Relaxed point defects in RbKSeO3 (P-3m1)

Each is one defect in a periodic cell, named by the atoms that it adds and removes. Nearby atoms may have rearranged, and its site needn't be the most stable one. Unless it was free, the lattice is the bulk crystal's, which may come from another functional.

N in place of one O atom (K8NO23Rb8Se8, charge -1), loosely relaxed in r2SCAN:
48
Lattice="-6.1854 0 7.1744 -6.1854 0 -7.1744 0 -10.7135 0" pbc="T T T"
Rb -6.185 -7.143 -6.023
O -7.518 -4.291 -5.517
O -4.862 -4.303 -5.49
O -6.181 -2.003 -5.488
Se -6.194 -3.54 -4.757
K -6.174 -10.673 -3.559
K -9.272 -5.367 -3.587
K -3.134 -5.4 -3.577
Se -6.184 -7.146 -2.404
Se -9.305 -1.78 -2.432
Se -3.076 -1.806 -2.435
N -7.515 -6.36 -1.722
O -4.739 -6.433 -1.658
O -9.345 -3.304 -1.687
O -3.048 -3.338 -1.702
O -4.41 -1.062 -1.693
O -10.628 -0.993 -1.711
O -7.966 -1.037 -1.697
O -1.75 -1.028 -1.706
O -6.093 -8.751 -1.647
Rb -9.173 -8.857 -1.118
Rb -3.17 -8.882 -1.114
Rb -6.192 -3.696 -1.12
K -9.271 -5.352 -0.002
K -3.095 -5.36 0.007
K -6.183 -0.027 -0.011
Rb -6.176 -7.157 1.013
Rb -9.274 -1.775 1.077
Rb -3.097 -1.775 1.075
O -10.6 -9.721 1.679
O -7.946 -9.714 1.698
O -4.417 -9.726 1.702
O -1.762 -9.715 1.695
O -9.285 -7.412 1.677
O -3.096 -7.417 1.669
O -7.532 -4.306 1.727
O -4.868 -4.31 1.682
O -6.193 -2.013 1.729
Se -9.282 -8.942 2.415
Se -3.09 -8.94 2.422
Se -6.187 -3.556 2.443
K -6.188 -10.679 3.592
Se -6.189 -7.121 4.759
O -6.19 -8.658 5.484
O -7.52 -6.354 5.484
O -4.872 -6.349 5.5
Rb -6.189 -3.582 6.084
K -6.189 -10.686 7.161

N in place of one O atom (K8NO23Rb8Se8, charge +1), loosely relaxed in r2SCAN:
48
Lattice="-6.1854 0 7.1744 -6.1854 0 -7.1744 0 -10.7135 0" pbc="T T T"
K -6.179 -0.053 -7.154
Rb -6.176 -7.151 -6.176
O -6.18 -2.104 -5.477
O -7.471 -4.43 -5.405
O -4.825 -4.391 -5.449
Se -6.148 -3.622 -4.708
K -6.235 -0.06 -3.643
Se -5.988 -7.025 -2.666
Se -9.243 -1.831 -2.419
Se -3.113 -1.716 -2.42
O -4.734 -6.367 -1.811
N -7.481 -6.971 -1.688
O -9.151 -3.369 -1.695
O -3.174 -3.247 -1.677
O -10.604 -1.134 -1.672
O -7.947 -0.999 -1.686
O -1.767 -0.996 -1.675
O -4.426 -0.892 -1.705
O -6.713 -8.331 -1.624
Rb -9.503 -9.079 -1.062
Rb -2.923 -8.957 -1.058
Rb -6.131 -3.381 -1.064
K -6.209 -10.642 0.009
K -9.265 -5.398 -0.001
K -3.044 -5.302 0.004
Rb -9.264 -1.802 1.106
Rb -3.081 -1.763 1.11
Rb -6.173 -7.106 1.17
O -4.423 -9.665 1.65
O -7.464 -4.312 1.602
O -10.641 -9.67 1.732
O -7.974 -9.664 1.691
O -1.756 -9.67 1.697
O -3.089 -7.373 1.654
O -4.814 -4.303 1.68
O -6.152 -2.001 1.65
O -9.308 -7.367 1.756
Se -3.103 -8.901 2.402
Se -6.161 -3.538 2.377
Se -9.296 -8.915 2.455
K -9.125 -5.241 3.549
K -3.139 -5.386 3.562
K -6.181 -0.015 3.578
Se -6.18 -7.155 4.749
O -6.197 -8.693 5.483
O -7.506 -6.378 5.476
O -4.848 -6.397 5.484
Rb -6.162 -3.572 6.084

N in place of one O atom (K8NO23Rb8Se8, atomic moments summing to 0.7 μB), loosely relaxed in r2SCAN:
48
Lattice="-6.1854 0 7.1744 -6.1854 0 -7.1744 0 -10.7135 0" pbc="T T T"
Rb -6.194 -7.135 -6.054
O -7.529 -4.316 -5.485
O -4.87 -4.336 -5.458
O -6.182 -2.026 -5.497
Se -6.2 -3.553 -4.75
K -6.179 -0.007 -3.59
Se -6.143 -7.17 -2.366
Se -9.288 -1.773 -2.425
Se -3.091 -1.799 -2.426
O -6.072 -8.747 -1.693
O -4.729 -6.456 -1.712
N -7.517 -6.364 -1.737
O -9.313 -3.305 -1.691
O -3.075 -3.337 -1.703
O -10.613 -0.99 -1.702
O -7.951 -1.023 -1.689
O -4.424 -1.048 -1.687
O -1.764 -1.026 -1.693
Rb -9.311 -8.948 -1.096
Rb -3.076 -8.94 -1.095
Rb -6.182 -3.536 -1.1
K -0.004 -10.705 0
K -3.081 -5.355 0.001
K -9.324 -5.326 0.012
K -6.181 -0.019 0.009
Rb -6.155 -7.165 1.118
Rb -9.285 -1.773 1.087
Rb -3.092 -1.779 1.084
O -10.603 -9.691 1.689
O -7.94 -9.682 1.681
O -4.419 -9.699 1.696
O -1.759 -9.684 1.701
O -9.274 -7.389 1.666
O -3.104 -7.39 1.689
O -7.526 -4.338 1.673
O -4.874 -4.338 1.65
O -6.198 -2.036 1.71
Se -9.273 -8.917 2.411
Se -3.094 -8.921 2.428
Se -6.194 -3.583 2.411
K -6.191 -10.704 3.589
K -9.271 -5.368 3.576
K -3.135 -5.326 3.561
Se -6.187 -7.137 4.756
O -6.183 -8.67 5.492
O -7.517 -6.373 5.483
O -4.862 -6.365 5.485
Rb -6.196 -3.561 6.083

N in place of one O atom (K8NO23Rb8Se8, charge +2, atomic moments summing to 0.7 μB), loosely relaxed in r2SCAN:
48
Lattice="-6.1854 0 7.1744 -6.1854 0 -7.1744 0 -10.7135 0" pbc="T T T"
K -6.133 -0.217 -7.094
Rb -6.211 -7.41 -6.255
O -5.45 -2.661 -5.475
Se -6.451 -3.524 -4.473
O -5.479 -5.153 -4.356
K -6.153 -10.576 -3.549
Se -5.77 -6.506 -3.118
Se -9.214 -1.852 -2.456
Se -3.059 -1.704 -2.429
N -7.479 -7.122 -1.941
O -4.891 -5.987 -1.803
O -9.048 -3.403 -1.77
O -6.948 -8.23 -1.708
O -3.126 -3.238 -1.698
O -10.584 -1.225 -1.663
O -7.926 -0.983 -1.748
O -1.721 -0.998 -1.655
O -4.383 -0.881 -1.721
Rb -9.575 -9.173 -1.057
Rb -2.919 -8.973 -1.095
Rb -6.088 -3.341 -1.016
K -6.204 -10.596 -0.026
K -9.294 -5.361 -0.02
K -3.072 -5.319 -0.005
Rb -6.161 -7.102 1.122
Rb -3.268 -1.692 1.051
Rb -9.057 -1.646 1.064
O -4.43 -9.589 1.611
O -7.532 -4.25 1.574
O -6.128 -1.993 1.645
O -1.773 -9.812 1.694
O -10.604 -9.664 1.698
O -7.935 -9.633 1.697
O -2.92 -7.408 1.659
O -9.275 -7.34 1.687
O -4.889 -4.357 1.675
O -1.526 -4.03 1.756
Se -9.271 -8.874 2.422
Se -3.069 -8.938 2.393
Se -6.203 -3.534 2.365
K -3.224 -5.432 3.552
K -8.982 -5.24 3.602
K -6.148 -0.018 3.576
Se -6.173 -7.201 4.757
O -6.192 -8.746 5.475
O -7.494 -6.423 5.498
O -4.846 -6.442 5.508
Rb -6.21 -3.582 6.009
